Relaxed structures from a DFT study of these cases:
- an O vacancy with added 2 F near the interface of amorphous Al2O3 on amorphous InGaZnO4
- an O vacancy near the interface of amorphous Al2O3 on amorphous InGaZnO4

They can include metastable forms and reference structures, such as a clean host or a free molecule. Learned potentials proposed many of the starting structures, and made any amorphous part.

A periodic cell (Al52F2Ga20In20O157Zn20), relaxed in r2SCAN:
271
Lattice="11 0 0 0 11 0 0 0 25.6374" pbc="T T T"
O 7.573 9.498 0.228
O 0.268 9.903 0.245
Ga 8.307 3.773 0.375
In 2.546 3.955 0.571
Zn 6.953 0.258 0.712
Zn 3.518 0.535 0.698
O 5.713 7.203 0.717
Ga 5.682 5.308 1.137
In 3.57 7.52 1.101
O 1.38 7.714 1.139
In 9.406 9.078 1.059
O 5.819 3.196 1.216
O 8.987 5.334 1.163
In 10.951 6.139 1.175
O 3.83 5.398 1.357
O 9.079 2.652 1.634
O 3.336 9.8 1.609
O 0.395 0.948 1.74
O 3.054 2.181 1.674
Zn 10.986 2.87 1.654
Zn 1.456 9.636 1.848
O 0.934 4.458 2.186
O 5.822 0.263 2.373
O 8.791 10.588 2.473
Ga 5.8 2.092 2.613
O 9.65 7.552 2.552
O 6.397 5.536 2.906
Zn 8.464 5.828 3.016
Ga 10.366 0.286 3.1
O 4.297 7.69 3.11
Ga 2.845 2.011 3.474
Zn 8.861 2.866 3.542
O 0.408 9.722 3.51
In 4.278 9.864 3.505
O 1.057 6.702 3.712
O 7.172 2.068 3.845
O 4.596 2.667 3.921
Zn 4.994 4.677 4.021
Ga 1.337 4.862 3.99
Ga 10.746 7.975 3.987
O 2.916 0.345 4.183
In 7.386 10.899 4.152
O 9.379 4.535 4.288
Zn 2.879 7.103 4.295
In 6.04 7.308 4.309
O 1.615 2.996 4.366
O 10.107 1.451 4.496
O 6.033 9.369 4.478
O 3.205 5.171 4.585
O 7.944 6.874 5.006
O 2.962 8.821 5.142
Zn 1.606 10.176 5.051
Ga 5.721 2.405 5.534
O 8.78 10.048 5.493
O 6.191 4.209 5.556
Zn 0.12 2.95 5.675
O 10.667 8.117 5.786
O 0.856 4.905 5.918
O 6.585 0.868 5.954
In 8.297 4.968 5.993
O 5.062 6.81 6.133
In 2.792 4.05 6.416
In 9.775 0.539 6.503
O 4.142 2.327 6.603
In 8.678 8.229 6.613
O 0.83 10.745 6.736
Zn 0.298 6.53 6.759
In 3.894 8.291 6.946
O 9.709 2.627 7.021
Zn 2.742 0.924 7.105
O 1.492 2.514 7.176
O 4.149 10.394 7.314
Zn 5.663 5.388 7.388
O 9.414 6.293 7.401
O 1.757 7.677 7.609
In 6.358 10.816 7.692
O 7.436 4.428 7.82
O 7.037 8.801 7.805
Ga 0.816 9.284 7.892
O 4.013 4.509 8.045
O 8.439 0.403 8.156
In 8.096 2.548 8.528
O 6.085 1.872 8.647
Ga 4.42 2.708 8.561
O 10.116 9.038 8.611
In 0.266 3.044 8.812
Zn 8.552 5.508 9.046
O 3.33 1.166 9.117
O 4.204 8.328 9.054
Ga 3.879 10.223 9.225
O 5.937 6.11 9.27
O 1.956 9.758 9.341
O 10.945 1.107 9.529
O 9.463 3.804 9.637
Zn 2.272 7.617 9.578
In 6.314 8.142 9.669
O 5.696 10.4 9.826
O 1.76 3.884 9.965
In 9.356 10.922 10.008
Zn 1.641 0.509 10.107
Ga 10 7.897 10.128
O 8.332 7.067 10.222
Ga 4.71 5.269 10.335
O 0.506 6.923 10.344
O 4.578 3.399 10.381
Zn 6.116 1.291 10.574
O 8.075 1.512 10.59
O 3.218 6.404 10.749
Ga 2.912 2.979 11.182
O 9.776 9.36 11.301
In 1.278 5.338 11.543
O 2.214 1.37 11.684
In 9.238 2.841 11.717
O 3.4 9.349 11.813
O 5.916 8.472 11.927
O 5.455 5.924 12.006
Zn 7.542 6.264 11.951
Ga 4.242 7.499 11.965
O 0.04 3.669 12.158
O 5.237 1.222 12.26
O 8.147 4.522 12.342
Zn 5.015 10.325 12.357
O 2.89 4.23 12.499
O 10.16 1.084 12.764
Ga 0.982 1.258 13.034
Ga 9.818 8.918 13.102
O 8.321 7.726 13.201
Ga 2.312 9.109 13.319
Zn 4.391 4.874 13.421
O 0.572 8.269 13.407
O 3.285 7.352 13.502
O 0.684 5.617 13.591
Ga 5.959 2.034 13.711
O 7.82 2.175 13.743
Ga 6.705 8.414 13.736
Al 0.171 3.986 13.927
O 1.563 10.748 13.907
O 5.923 3.84 13.97
Al 7.815 4.048 14.011
O 6.245 10.163 14.026
O 1.155 2.559 14.273
Al 0.682 6.968 14.634
O 9.508 9.915 14.587
O 9.564 3.861 14.691
In 9.316 1.057 14.786
O 7.5 5.54 15.025
O 3.129 9.221 15.114
O 5.755 7.574 15.183
O 4.148 5.677 15.34
Al 3.668 7.494 15.319
O 5.354 1.429 15.416
O 10.232 7.223 15.595
Al 1.97 10.441 15.642
Al 6.186 10.875 15.637
O 2 6.76 15.747
Al 5.855 5.644 15.812
O 3.129 3.379 15.892
Al 1.481 2.482 16.05
Al 8.67 6.467 16.02
O 0.736 4.252 16.089
Al 2.494 5.032 16.087
Al 9.838 8.965 16.068
O 7.832 0.219 16.17
O 2.354 0.976 16.329
O 8.192 8.211 16.343
O 0.496 9.647 16.346
O 10.683 1.839 16.35
Al 4.599 2.68 16.495
Al 9.968 3.567 16.5
O 8.327 2.71 16.736
O 5.789 4.04 16.705
O 5.503 9.703 16.739
Al 6.5 8.19 16.88
O 8.966 5.094 17.131
O 6.631 6.379 17.349
O 3.959 7.656 17.297
Al 7.402 4.04 17.411
Al 7.895 1.169 17.66
Al 4.196 9.305 17.847
O 2.727 10.155 17.779
O 2.555 5.193 17.863
O 4.303 1.856 18.077
O 1.554 2.555 18.068
Al 0.973 9.569 18.062
Al 2.607 1.03 18.229
Al 2.724 6.868 18.32
F 6.81 2.588 18.427
O 10.327 3.502 18.413
O 1.35 7.931 18.548
O 10.139 9.084 18.504
O 6.558 0.313 18.563
Al 10.871 1.789 18.629
Al 1.197 4.271 18.624
O 9.281 0.867 18.7
O 6.689 8.474 18.687
O 0.763 0.18 18.766
O 0.171 5.739 18.904
F 7.634 4.624 19.131
Al 9.543 5.032 19.1
Al 7.179 6.816 19.065
O 8.916 6.77 19.23
Al 10.671 7.446 19.241
Al 5.544 1.64 19.347
O 4.532 9.357 19.647
Al 9.486 10.352 19.615
Al 6.38 9.941 19.757
O 3.47 6.692 19.932
O 2.847 0.857 20.078
O 6 6.273 20.308
O 0.339 1.921 20.425
O 1.862 4.2 20.358
O 7.994 10.171 20.495
Al 1.079 0.218 20.642
O 5.998 2.93 20.637
Al 4.827 7.739 20.725
O 5.491 0.479 20.763
O 9.666 4.725 20.876
O 2.056 9.644 20.87
Al 3.698 10.528 20.898
O 0.02 7.486 20.98
O 10.481 10.384 21.026
Al 5.942 4.661 21.11
Al 2.863 5.482 21.067
O 6.198 8.751 21.416
Al 1.232 2.95 21.475
Al 10.954 5.796 21.749
O 4.259 4.633 21.794
Al 1.611 8.144 21.778
Al 6.541 1.692 21.922
O 3.615 8.083 22.033
O 1.71 6.257 22.135
Al 7.572 9.621 22.112
O 8.234 2.354 22.325
Al 8.878 4.199 22.399
O 7.17 4.873 22.413
O 1.006 0.472 22.493
O 2.614 2.496 22.593
O 0.282 3.926 22.604
O 3.861 10.92 22.732
Al 10.617 10.265 22.808
O 6.872 0.086 22.951
Al 4.051 3.385 23.046
O 9.041 9.104 22.976
O 9.723 5.953 23.054
O 5.553 2.449 23.208
Al 2.455 0.838 23.299
O 0.731 8.848 23.275
O 5.053 6.39 23.723
Al 4.141 7.841 23.663
Al 6.625 5.768 23.845
Al 9.281 7.492 23.753
Al 5.297 10.781 23.77
Al 8.737 1.773 23.937
O 10.009 0.547 24.182
O 9.301 3.567 24.278
Al 0.102 3.917 24.335
O 7.6 7.193 24.254
O 5.34 9.084 24.265
O 4.031 3.472 24.795
O 2.813 8.024 24.775
O 2.14 0.502 24.96
Al 1.031 8.391 25.013
Al 5.683 2.607 25.089
O 5.168 0.777 25.248
O 7.485 1.927 25.208
O 6.724 4.626 25.213
O 0.99 5.14 25.21
O 10.264 7.653 25.228
Al 6.55 8.233 25.246
O 0.584 2.564 25.355
Al 0.437 0.73 25.503

A periodic cell (Al52F2Ga20In20O157Zn20), relaxed in HSE06:
271
Lattice="11 0 0 0 11 0 0 0 25.6374" pbc="T T T"
O 0.276 9.918 0.244
Ga 8.312 3.769 0.341
O 7.566 9.469 0.269
In 2.571 3.939 0.527
Zn 6.918 0.237 0.659
Zn 3.567 0.534 0.676
O 5.698 7.186 0.657
In 9.417 9.077 1.045
Ga 5.687 5.303 1.102
O 9.008 5.326 1.121
In 10.968 6.141 1.147
In 3.581 7.51 1.073
O 1.403 7.716 1.125
O 5.849 3.204 1.186
O 3.836 5.389 1.303
O 9.081 2.675 1.626
Zn 10.984 2.895 1.641
O 3.352 9.798 1.585
O 0.404 0.97 1.744
O 3.082 2.19 1.653
Zn 1.474 9.641 1.832
O 0.94 4.474 2.183
O 5.805 0.278 2.32
O 9.674 7.542 2.526
O 8.825 10.56 2.494
Ga 5.811 2.093 2.583
O 6.39 5.555 2.878
Zn 8.465 5.81 2.97
Ga 10.388 0.284 3.097
O 4.305 7.692 3.08
Ga 2.859 2.005 3.448
Zn 8.853 2.846 3.538
O 0.431 9.72 3.501
In 4.288 9.867 3.466
O 1.081 6.705 3.714
O 7.171 2.03 3.825
O 4.612 2.655 3.9
Zn 5.012 4.662 4.007
Ga 1.368 4.863 3.974
Ga 10.766 7.971 3.957
O 2.925 0.333 4.14
In 7.402 10.893 4.141
O 9.319 4.531 4.282
Zn 2.9 7.103 4.277
In 6.028 7.32 4.295
O 1.646 2.994 4.359
O 6.047 9.375 4.404
O 10.123 1.444 4.497
O 3.225 5.166 4.58
O 7.912 6.887 5.006
Zn 1.632 10.165 5.045
O 2.99 8.815 5.137
Ga 5.713 2.385 5.521
O 6.189 4.186 5.543
O 8.764 10.057 5.514
Zn 0.135 2.948 5.674
O 10.64 8.101 5.75
O 6.58 0.855 5.948
O 0.869 4.897 5.892
In 8.257 4.994 5.97
O 5.072 6.825 6.128
In 2.797 4.025 6.388
In 9.786 0.526 6.501
O 4.147 2.312 6.597
In 8.668 8.219 6.583
Zn 0.29 6.529 6.725
O 0.835 10.724 6.732
In 3.885 8.283 6.943
O 9.741 2.587 7.043
Zn 2.755 0.925 7.121
O 1.502 2.519 7.184
O 4.165 10.379 7.304
Zn 5.645 5.385 7.395
O 9.402 6.295 7.376
O 1.745 7.679 7.614
In 6.382 10.804 7.681
O 7.443 4.421 7.799
O 7.068 8.798 7.815
Ga 0.83 9.291 7.919
O 4 4.485 8.014
O 8.45 0.406 8.156
In 8.098 2.543 8.517
Ga 4.426 2.706 8.568
O 10.142 9.041 8.645
O 6.093 1.878 8.664
In 0.256 3.007 8.809
Zn 8.568 5.498 9.025
O 4.209 8.314 9.036
O 3.345 1.155 9.119
Ga 3.898 10.209 9.198
O 5.925 6.101 9.283
O 1.985 9.754 9.349
O 10.975 1.083 9.551
O 9.456 3.778 9.635
Zn 2.264 7.584 9.583
In 6.307 8.127 9.656
O 5.713 10.371 9.788
O 1.673 3.89 10.011
In 9.378 10.913 9.992
Zn 1.676 0.495 10.139
Ga 9.995 7.892 10.146
O 8.338 7.043 10.232
O 4.519 3.424 10.381
Ga 4.707 5.281 10.37
O 0.496 6.916 10.398
Zn 6.149 1.224 10.568
O 8.101 1.487 10.588
O 3.224 6.412 10.77
Ga 2.863 3.009 11.184
O 9.758 9.359 11.306
In 1.2 5.321 11.609
O 2.191 1.397 11.715
In 9.222 2.828 11.721
O 3.383 9.351 11.862
O 5.446 5.917 12.035
Zn 7.558 6.251 11.988
Ga 4.228 7.505 11.988
O 5.892 8.474 11.954
O 5.26 1.193 12.25
O 10.965 3.686 12.255
O 8.12 4.484 12.374
Zn 4.992 10.312 12.433
O 2.834 4.24 12.516
O 10.146 1.076 12.781
Ga 0.966 1.238 13.063
Ga 9.793 8.92 13.104
O 8.295 7.748 13.208
Ga 2.287 9.088 13.349
Zn 4.362 4.855 13.417
O 0.537 8.263 13.45
O 3.253 7.349 13.513
Ga 5.946 1.995 13.717
O 0.603 5.603 13.657
O 7.791 2.15 13.765
Ga 6.682 8.415 13.774
O 1.545 10.725 13.935
O 5.884 3.809 14.026
Al 0.088 3.976 14.042
Al 7.781 4.015 14.038
O 6.25 10.162 14.099
O 1.027 2.507 14.335
O 9.483 9.942 14.579
Al 0.638 6.963 14.681
In 9.322 1.076 14.784
O 9.473 3.739 14.819
O 7.529 5.532 14.999
O 3.127 9.212 15.137
O 5.733 7.56 15.181
O 4.126 5.671 15.318
Al 3.672 7.484 15.314
O 5.341 1.405 15.404
O 10.176 7.236 15.612
Al 5.851 5.664 15.731
Al 1.955 10.417 15.677
Al 6.225 10.882 15.71
O 3.097 3.383 15.827
O 1.987 6.765 15.766
Al 9.822 8.974 16.025
Al 1.436 2.514 16.077
O 0.696 4.253 16.084
Al 2.477 5.031 16.073
Al 8.589 6.512 16.108
O 7.854 0.336 16.236
O 2.26 0.987 16.313
Al 4.625 2.751 16.405
O 8.191 8.285 16.404
O 0.451 9.658 16.393
O 10.561 1.863 16.484
Al 9.865 3.571 16.64
O 5.763 4.088 16.747
O 5.606 9.686 16.857
Al 6.56 8.117 17.072
O 8.104 2.872 17.213
O 9.029 5.149 17.188
O 6.756 6.303 17.222
O 4.005 7.638 17.301
Al 7.319 4.448 17.501
O 2.723 10.158 17.683
Al 7.918 1.218 17.764
O 2.563 5.185 17.848
Al 4.183 9.303 17.808
O 4.298 1.955 17.931
Al 2.65 1.056 18.141
O 1.569 2.568 18.06
Al 0.98 9.584 18.1
Al 2.757 6.852 18.311
O 10.381 3.522 18.489
Al 10.909 1.787 18.619
Al 1.221 4.275 18.648
O 1.416 7.95 18.569
O 10.221 9.103 18.648
O 6.5 0.619 18.653
O 0.875 0.203 18.843
O 9.329 0.846 18.761
O 6.801 8.515 18.835
O 0.23 5.746 18.959
Al 9.575 5.048 19.141
O 9.01 6.777 19.23
F 7.635 4.528 19.251
Al 10.757 7.446 19.285
Al 5.119 1.595 19.472
O 4.525 9.38 19.591
Al 9.487 10.348 19.682
Al 6.348 10.072 19.805
O 3.328 0.926 19.884
O 3.511 6.686 19.924
Al 7.501 7.284 19.905
O 0.45 1.921 20.44
O 1.925 4.199 20.358
O 6.047 6.353 20.406
O 5.975 2.906 20.49
O 7.981 10.191 20.508
Al 0.964 0.207 20.731
Al 4.804 7.774 20.705
O 5.552 0.445 20.858
O 9.716 4.76 20.919
O 2.073 9.775 20.869
Al 3.755 10.513 20.917
Al 5.991 4.653 21.029
O 0.094 7.515 21.019
Al 2.909 5.487 21.07
O 10.427 10.405 21.126
O 6.066 8.895 21.41
Al 1.292 2.983 21.493
F 8.173 7.699 21.479
O 4.311 4.609 21.746
Al 6.61 1.666 21.849
Al 0.015 5.812 21.795
Al 1.648 8.195 21.798
O 3.578 8.161 22.005
O 1.774 6.27 22.142
Al 7.633 9.499 22.112
O 8.272 2.362 22.278
Al 8.898 4.211 22.409
O 7.19 4.853 22.376
O 1.002 0.496 22.54
O 2.675 2.461 22.546
O 0.367 3.953 22.616
O 3.871 10.924 22.737
Al 10.605 10.287 22.92
O 6.973 0.07 22.953
Al 4.112 3.358 22.99
O 5.61 2.43 23.137
O 9.795 5.949 23.109
O 9.091 9.209 23.158
Al 2.476 0.835 23.316
O 0.779 8.886 23.289
O 5.078 6.446 23.616
Al 4.155 7.888 23.631
Al 9.299 7.509 23.744
Al 5.365 10.8 23.704
Al 6.629 5.783 23.79
Al 8.73 1.764 23.9
O 10.035 0.602 24.223
O 9.321 3.562 24.241
O 7.615 7.195 24.236
O 5.367 9.108 24.24
Al 0.113 3.941 24.333
O 4.067 3.46 24.737
O 2.839 8.03 24.762
O 2.153 0.526 24.973
Al 5.719 2.619 25.043
Al 1.053 8.4 25.018
O 5.2 0.79 25.193
O 7.503 1.953 25.182
O 6.722 4.634 25.163
O 1.02 5.143 25.212
O 10.291 7.661 25.227
Al 6.559 8.23 25.22
O 0.616 2.596 25.359
Al 0.454 0.761 25.519

A periodic cell (Al52F2Ga20In20O157Zn20), relaxed in HSE06:
271
Lattice="11 0 0 0 11 0 0 0 25.6374" pbc="T T T"
O 7.585 9.451 0.232
O 0.263 9.905 0.247
Ga 8.286 3.75 0.312
In 2.578 3.95 0.508
Zn 6.881 0.209 0.628
O 5.692 7.18 0.612
Zn 3.556 0.533 0.673
Ga 5.692 5.307 1.069
O 8.982 5.324 1.061
In 10.958 6.126 1.138
In 3.582 7.517 1.063
O 1.394 7.701 1.101
In 9.413 9.071 1.083
O 5.876 3.223 1.179
O 3.84 5.396 1.291
O 3.073 2.202 1.627
O 9.063 2.682 1.623
Zn 10.97 2.877 1.628
O 3.352 9.777 1.561
O 0.386 0.953 1.745
Zn 1.479 9.627 1.823
O 0.923 4.458 2.173
O 5.75 0.283 2.251
O 9.693 7.502 2.521
Ga 5.836 2.078 2.562
O 8.848 10.517 2.567
O 6.405 5.567 2.853
Zn 8.461 5.763 2.925
Ga 10.417 0.273 3.139
O 4.358 7.704 3.064
Ga 2.891 1.998 3.425
In 4.344 9.878 3.423
Zn 8.863 2.807 3.544
O 0.454 9.695 3.496
O 1.139 6.698 3.681
O 7.176 1.976 3.824
O 4.641 2.649 3.879
Ga 1.389 4.852 3.949
Ga 10.804 7.933 3.941
Zn 5.045 4.662 3.99
O 2.954 0.318 4.099
O 1.681 2.979 4.346
O 9.298 4.518 4.251
Zn 2.956 7.098 4.269
In 6.079 7.342 4.298
In 7.503 10.891 4.263
O 6.105 9.403 4.378
O 10.124 1.43 4.532
O 3.249 5.154 4.551
O 7.942 6.912 5.046
Zn 1.676 10.137 5.016
O 3.048 8.808 5.131
Ga 5.737 2.366 5.513
O 6.206 4.171 5.532
Zn 0.139 2.888 5.641
O 10.696 8.064 5.727
O 8.835 10.089 5.668
O 0.867 4.862 5.848
O 6.653 0.883 6.018
In 8.274 5.003 5.955
O 5.092 6.805 6.102
In 2.804 3.99 6.33
O 4.148 2.281 6.558
In 9.863 0.492 6.739
Zn 0.333 6.494 6.705
In 8.759 8.212 6.657
O 0.924 10.697 6.727
In 3.936 8.269 6.942
Zn 2.768 0.882 7.096
O 9.755 2.579 7.08
O 1.514 2.508 7.165
O 4.215 10.355 7.323
Zn 5.65 5.353 7.359
O 9.451 6.237 7.362
O 1.818 7.622 7.591
In 6.439 10.803 7.742
O 7.46 4.417 7.789
O 7.07 8.783 7.803
Ga 0.883 9.228 7.877
O 3.987 4.465 7.979
O 8.471 0.402 8.364
In 8.084 2.554 8.533
Ga 4.393 2.693 8.53
O 10.179 8.878 8.472
O 6.064 1.893 8.639
In 0.261 3.022 8.77
Zn 8.584 5.504 9.002
O 3.343 1.142 9.091
O 4.233 8.285 9.052
O 5.926 6.079 9.247
Ga 3.905 10.173 9.207
O 1.991 9.721 9.337
O 10.989 1.033 9.358
Zn 2.252 7.535 9.567
In 6.329 8.107 9.626
O 9.491 3.816 9.657
O 5.7 10.376 9.836
O 1.619 3.912 10.043
Zn 1.676 0.51 10.056
Ga 9.992 7.914 10.063
O 8.326 7.056 10.199
Ga 4.699 5.283 10.327
In 9.41 0.181 10.363
O 4.481 3.426 10.37
O 0.472 6.906 10.398
Zn 6.061 1.3 10.532
O 7.977 1.712 10.628
O 3.212 6.384 10.767
Ga 2.839 3.046 11.194
O 9.741 9.343 11.249
In 1.133 5.306 11.634
O 2.161 1.421 11.661
In 9.19 2.99 11.712
O 3.403 9.356 11.806
O 5.447 5.922 11.994
Zn 7.548 6.33 11.964
Ga 4.228 7.505 11.952
O 5.91 8.457 11.975
O 5.266 1.19 12.246
O 10.091 0.943 12.341
Zn 5.037 10.305 12.345
O 0.023 3.534 12.379
O 8.243 4.647 12.477
O 2.779 4.232 12.581
Ga 0.836 1.274 12.904
Ga 9.804 8.958 13.058
O 8.316 7.797 13.215
Ga 2.28 9.125 13.277
Zn 4.38 4.856 13.381
O 0.532 8.289 13.417
O 3.257 7.383 13.48
O 0.365 5.627 13.581
Ga 6.03 2.003 13.656
O 7.9 2.192 13.766
O 5.943 3.813 13.85
Ga 6.7 8.444 13.772
O 1.487 10.765 13.815
Al 7.753 4.11 14.082
O 6.289 10.192 14.075
Al 10.988 3.985 14.168
O 0.493 2.208 14.445
Al 0.603 6.964 14.613
O 9.506 9.997 14.558
In 9.387 1.109 14.824
O 9.355 3.858 14.997
O 7.456 5.657 15.019
O 3.051 9.25 15.083
O 5.741 7.62 15.239
O 5.351 1.45 15.326
O 4.126 5.711 15.283
Al 3.595 7.522 15.291
O 10.194 7.241 15.625
Al 1.867 10.461 15.56
O 3.065 3.343 15.737
O 1.959 6.75 15.666
Al 6.209 10.944 15.667
Al 5.824 5.739 15.783
O 0.779 4.264 15.858
Al 2.485 5.025 16.001
Al 9.81 8.98 16.009
Al 1.342 2.521 16.08
Al 8.646 6.467 16.079
O 7.834 0.374 16.245
O 2.156 0.989 16.292
Al 4.591 2.738 16.35
O 8.176 8.239 16.362
O 0.428 9.688 16.366
O 5.765 4.085 16.51
O 10.39 1.921 16.644
Al 9.526 3.527 16.812
O 5.513 9.768 16.768
Al 6.486 8.236 16.902
O 8.826 5.163 17.293
O 3.942 7.683 17.256
O 7.89 2.867 17.464
O 6.612 6.373 17.46
O 2.723 10.197 17.713
Al 7.854 1.158 17.834
Al 6.951 4.369 17.79
O 2.501 5.217 17.785
Al 4.172 9.331 17.829
O 4.293 1.93 17.887
O 1.526 2.612 18.021
Al 2.622 1.064 18.121
Al 0.988 9.61 18.072
Al 2.745 6.869 18.312
O 10.327 3.565 18.511
Al 10.855 1.807 18.616
Al 1.174 4.32 18.633
O 1.404 7.973 18.558
O 10.203 9.108 18.6
O 6.438 0.529 18.666
O 6.758 8.612 18.666
O 0.846 0.232 18.821
O 9.284 0.836 18.808
F 5.501 4.436 18.944
O 0.157 5.796 18.864
Al 9.541 5.093 19.197
Al 7.229 7.013 19.183
Al 10.73 7.478 19.285
O 8.94 6.838 19.352
Al 5.094 1.53 19.48
F 7.737 4.571 19.457
O 4.539 9.331 19.616
Al 9.471 10.32 19.675
Al 6.347 10.014 19.81
O 3.325 0.914 19.869
O 3.506 6.705 19.919
O 1.872 4.258 20.33
O 0.447 1.944 20.427
O 6.069 6.422 20.365
O 6.019 2.736 20.535
O 7.976 10.181 20.514
Al 0.954 0.227 20.713
Al 4.855 7.757 20.737
Al 5.958 4.591 20.754
O 2.05 9.784 20.849
O 5.519 0.331 20.891
O 9.797 4.734 20.942
Al 3.741 10.485 20.93
O 0.108 7.492 21.009
Al 2.925 5.492 21.052
O 10.431 10.393 21.099
O 6.202 8.783 21.433
Al 1.295 3.013 21.473
O 4.324 4.566 21.65
Al 0.053 5.796 21.835
Al 1.655 8.203 21.779
Al 6.601 1.642 21.859
O 3.608 8.244 21.984
O 1.821 6.306 22.147
Al 7.58 9.618 22.137
O 8.272 2.336 22.265
O 7.138 4.832 22.255
Al 8.833 4.203 22.358
O 0.977 0.501 22.527
O 2.682 2.457 22.501
O 0.462 4.002 22.64
O 3.832 10.926 22.753
Al 4.128 3.356 22.94
Al 10.597 10.261 22.881
O 6.958 0.094 22.994
O 9.048 9.085 22.989
O 5.596 2.394 23.146
O 9.766 5.954 23.082
Al 2.446 0.855 23.309
O 0.761 8.881 23.276
O 5.027 6.447 23.547
Al 4.142 7.91 23.616
Al 6.571 5.749 23.675
Al 5.32 10.83 23.714
Al 9.268 7.472 23.765
Al 8.73 1.757 23.886
O 9.991 0.531 24.192
O 9.312 3.558 24.193
O 7.568 7.16 24.164
O 5.364 9.124 24.227
Al 0.098 3.923 24.327
O 4.053 3.478 24.698
O 2.828 8.044 24.746
O 2.132 0.528 24.968
Al 5.717 2.648 25.023
Al 1.041 8.399 25.009
O 6.683 4.611 25.082
O 5.184 0.81 25.196
O 7.505 1.954 25.171
O 1.003 5.121 25.215
O 10.262 7.669 25.222
Al 6.56 8.215 25.178
O 0.552 2.559 25.338
Al 0.432 0.735 25.515
